Relaxed structures from a DFT study of the etch step NF3(g) → F (on 1 Ir) + NF2 (on 1 Ir) (NF3 breaking its N-F bond) on bare IrO2(110)

They can include metastable forms and reference structures, such as a clean host or a free molecule. Learned potentials proposed many of the starting structures, and made any amorphous part.

A slab (F3Ir36NO72), relaxed in r2SCAN+rVV10 with the first 36 atoms held:
112
Lattice="11.395 0 0 -4.3741 10.5221 0 0 0 25" pbc="T T F"
O 0 0 6
O 8.767 1.754 6
O 6.139 3.507 6
O 3.511 5.261 6
O 0.882 7.015 6
O -1.746 8.768 6
O 2.398 0.747 7.21
Ir 4.383 0.877 7.21
Ir 10.081 0.877 7.21
O 6.369 1.006 7.21
O -0.23 2.501 7.21
Ir 1.755 2.631 7.21
Ir 7.453 2.631 7.21
O 3.741 2.76 7.21
O 8.537 4.255 7.21
Ir -0.873 4.384 7.21
Ir 4.825 4.384 7.21
O 1.113 4.513 7.21
O 5.908 6.008 7.21
Ir 2.196 6.138 7.21
Ir 7.894 6.138 7.21
O -1.516 6.267 7.21
O 3.28 7.762 7.21
Ir -0.432 7.891 7.21
Ir 5.266 7.891 7.21
O 7.251 8.021 7.21
O 0.652 9.516 7.21
Ir -3.06 9.645 7.21
Ir 2.638 9.645 7.21
O 4.623 9.774 7.21
O 0 0 8.419
O 8.767 1.754 8.419
O 6.139 3.507 8.419
O 3.511 5.261 8.419
O 0.882 7.015 8.419
O -1.746 8.768 8.419
O 4.24 0.661 9.123
O 1.611 2.412 9.121
O -1.005 4.194 9.126
O 7.75 5.923 9.127
O 5.141 7.697 9.126
O 2.491 9.428 9.121
O 6.738 1.56 10.271
Ir 3.026 1.688 10.338
O 4.11 3.313 10.271
Ir 0.399 3.44 10.336
O 1.482 5.066 10.274
Ir 9.158 5.199 10.348
O -1.154 6.818 10.284
Ir 6.542 6.944 10.348
O 7.621 8.566 10.284
Ir 3.906 8.704 10.336
O 4.991 10.328 10.275
Ir 1.279 10.457 10.338
O 1.941 0.061 10.448
Ir 8.722 1.686 10.365
O -0.686 1.815 10.443
Ir 6.094 3.44 10.364
O 8.081 3.569 10.432
Ir 3.465 5.194 10.365
O 5.45 5.324 10.432
Ir 0.835 6.946 10.369
O 2.822 7.078 10.443
Ir -1.792 8.699 10.37
O 0.194 8.83 10.448
Ir 6.976 10.452 10.369
O 4.449 0.975 11.556
O 1.815 2.72 11.552
O -0.813 4.468 11.552
O 7.887 6.128 11.59
O 5.32 7.979 11.552
O 2.697 9.735 11.552
O 8.668 1.598 12.316
O 6.034 3.351 12.313
O 3.405 5.11 12.316
O 0.781 6.863 12.321
O -1.847 8.616 12.32
O 6.92 10.371 12.321
Ir -0.973 4.226 13.447
Ir 5.158 7.738 13.447
O 2.299 0.601 13.503
Ir 4.279 0.72 13.458
O -0.33 2.35 13.506
Ir 1.651 2.475 13.454
Ir 7.35 2.473 13.54
O 8.445 4.082 13.463
Ir 4.718 4.228 13.54
O 5.784 5.858 13.464
O 3.179 7.613 13.506
Ir -0.529 7.743 13.549
O 0.555 9.368 13.504
Ir -3.16 9.498 13.549
Ir 2.534 9.49 13.454
Ir 9.979 0.723 13.551
O 6.266 0.852 13.596
O 3.638 2.606 13.596
O 1.009 4.361 13.605
Ir 2.094 5.985 13.551
Ir 7.786 5.976 13.555
O -1.602 6.111 13.614
O 7.14 7.881 13.614
O 4.521 9.62 13.605
O 8.679 1.633 14.71
O 6.054 3.381 14.702
O 3.432 5.134 14.71
O 0.804 6.9 14.714
O -1.799 8.689 14.707
O 6.945 10.406 14.714
N 7.712 5.864 15.562
F 8.248 4.73 16.129
F 6.459 5.93 16.13
F 8.381 6.862 16.233

A slab (F3Ir36NO72), relaxed in r2SCAN+rVV10 with the first 36 atoms held:
112
Lattice="11.395 0 0 -4.3741 10.5221 0 0 0 25" pbc="T T F"
O 0 0 6
O 8.767 1.754 6
O 6.139 3.507 6
O 3.511 5.261 6
O 0.882 7.015 6
O -1.746 8.768 6
O 2.398 0.747 7.21
Ir 4.383 0.877 7.21
Ir 10.081 0.877 7.21
O 6.369 1.006 7.21
O -0.23 2.501 7.21
Ir 1.755 2.631 7.21
Ir 7.453 2.631 7.21
O 3.741 2.76 7.21
O 8.537 4.255 7.21
Ir -0.873 4.384 7.21
Ir 4.825 4.384 7.21
O 1.113 4.513 7.21
O 5.908 6.008 7.21
Ir 2.196 6.138 7.21
Ir 7.894 6.138 7.21
O -1.516 6.267 7.21
O 3.28 7.762 7.21
Ir -0.432 7.891 7.21
Ir 5.266 7.891 7.21
O 7.251 8.021 7.21
O 0.652 9.516 7.21
Ir -3.06 9.645 7.21
Ir 2.638 9.645 7.21
O 4.623 9.774 7.21
O 0 0 8.419
O 8.767 1.754 8.419
O 6.139 3.507 8.419
O 3.511 5.261 8.419
O 0.882 7.015 8.419
O -1.746 8.768 8.419
O 4.248 0.673 9.123
O 1.62 2.425 9.121
O -0.994 4.213 9.127
O 7.756 5.932 9.128
O 5.154 7.714 9.127
O 2.499 9.441 9.121
O 6.744 1.568 10.282
Ir 3.031 1.695 10.338
O 4.115 3.322 10.282
Ir 0.404 3.448 10.336
O 1.487 5.074 10.284
O -1.151 6.826 10.293
O 7.627 8.572 10.294
Ir 3.911 8.711 10.336
O 4.997 10.336 10.284
Ir 1.284 10.465 10.338
O 1.946 0.07 10.44
Ir 8.728 1.695 10.367
O -0.681 1.823 10.435
Ir 6.1 3.45 10.368
O 8.086 3.575 10.428
Ir 3.471 5.203 10.367
Ir 9.16 5.204 10.35
O 5.453 5.332 10.428
Ir 6.545 6.949 10.35
Ir 0.841 6.954 10.369
O 2.827 7.086 10.435
Ir -1.786 8.708 10.368
O 0.199 8.839 10.44
Ir 6.981 10.46 10.369
O 4.449 0.975 11.555
O 1.814 2.718 11.551
O -0.813 4.463 11.551
O 7.86 6.087 11.594
O 5.316 7.977 11.551
O 2.696 9.733 11.551
O 8.685 1.631 12.322
O 6.056 3.383 12.321
O 3.428 5.138 12.322
O 0.804 6.891 12.32
O -1.827 8.647 12.317
O 6.937 10.402 12.32
Ir -0.965 4.242 13.45
Ir 5.169 7.752 13.449
O 2.311 0.615 13.529
Ir 4.291 0.738 13.46
O -0.323 2.365 13.535
Ir 1.659 2.49 13.455
O -1.584 6.135 13.535
O 3.19 7.625 13.534
Ir -0.517 7.758 13.544
O 7.154 7.908 13.536
O 0.563 9.385 13.53
Ir -3.151 9.515 13.543
Ir 2.544 9.503 13.455
Ir 9.985 0.735 13.553
O 6.279 0.864 13.573
Ir 7.357 2.487 13.551
O 3.643 2.622 13.572
O 8.459 4.107 13.556
Ir 4.728 4.241 13.551
O 1.018 4.375 13.579
O 5.801 5.88 13.557
Ir 2.102 5.995 13.553
Ir 7.815 6.02 13.569
O 4.531 9.634 13.578
O 8.676 1.622 14.717
O 6.012 3.318 14.706
O 3.423 5.127 14.717
O 0.798 6.895 14.713
O -1.835 8.634 14.709
O 6.943 10.398 14.713
N 7.844 6.066 15.582
F 7.156 5.079 16.247
F -2.301 5.976 16.155
F 7.327 7.207 16.155
